Relaxed point defects in YMg2Ga4 (C2/c)

Each is one defect in a periodic cell, named by the atoms that it adds and removes. Nearby atoms may have rearranged, and its site needn't be the most stable one. Unless it was free, the lattice is the bulk crystal's, which may come from another functional.

One interstitial H atom (Ga24HMg12Y6), relaxed in r2SCAN with the lattice free:
43
Lattice="-0.9335 -5.8236 5.9074 -7.2667 2.9364 -5.6557 9.1808 -8.7423 -6.1337" pbc="T T T"
Ga -0.002 -4.215 -7.546
Y 1.194 -7.17 -7.313
Ga 6.68 -8.847 -6.621
Ga -1.535 -5.874 -6.335
Mg -2.189 -3.037 -6.311
Mg 4.129 -8.633 -5.441
Ga 3.459 -5.784 -5.44
Mg -4.098 0.119 -5.221
Ga 7.8 -10.203 -4.835
Ga -0.491 -7.4 -4.594
Ga -0.515 -1.57 -4.625
Y 0.789 -10.245 -4.373
Y 0.739 -4.472 -4.397
Ga 1.936 -7.419 -4.211
Ga -6.266 1.28 -3.97
Mg 5.569 -5.754 -3.59
Mg 5.567 -11.571 -3.547
Ga 6.188 -8.747 -3.541
Ga -2.009 -5.753 -3.355
Mg -2.648 -2.817 -3.364
Ga -2.021 0.038 -3.334
Ga 2.985 -11.71 -2.467
Mg 3.597 -8.839 -2.502
Ga 2.988 -5.86 -2.511
Mg -4.609 -5.87 -2.275
Ga -5.243 -2.931 -2.321
Mg -4.618 -0.09 -2.272
Ga 7.296 -12.972 -1.858
Ga -0.949 -4.199 -1.651
Y 0.245 -7.183 -1.468
Y 0.266 -1.355 -1.497
Ga 1.465 -4.228 -1.273
Ga 1.472 -10.053 -1.236
Ga -6.737 -1.322 -1.003
Mg 5.102 -11.812 -0.626
Ga -2.478 -5.887 -0.477
Mg -3.181 -3.045 -0.453
Mg 3.161 -8.628 0.442
Ga 2.496 -5.78 0.448
Ga -5.693 -2.85 0.743
H -2.019 -3.082 1.231
Y -0.224 -4.474 1.479
Ga 0.966 -7.436 1.648
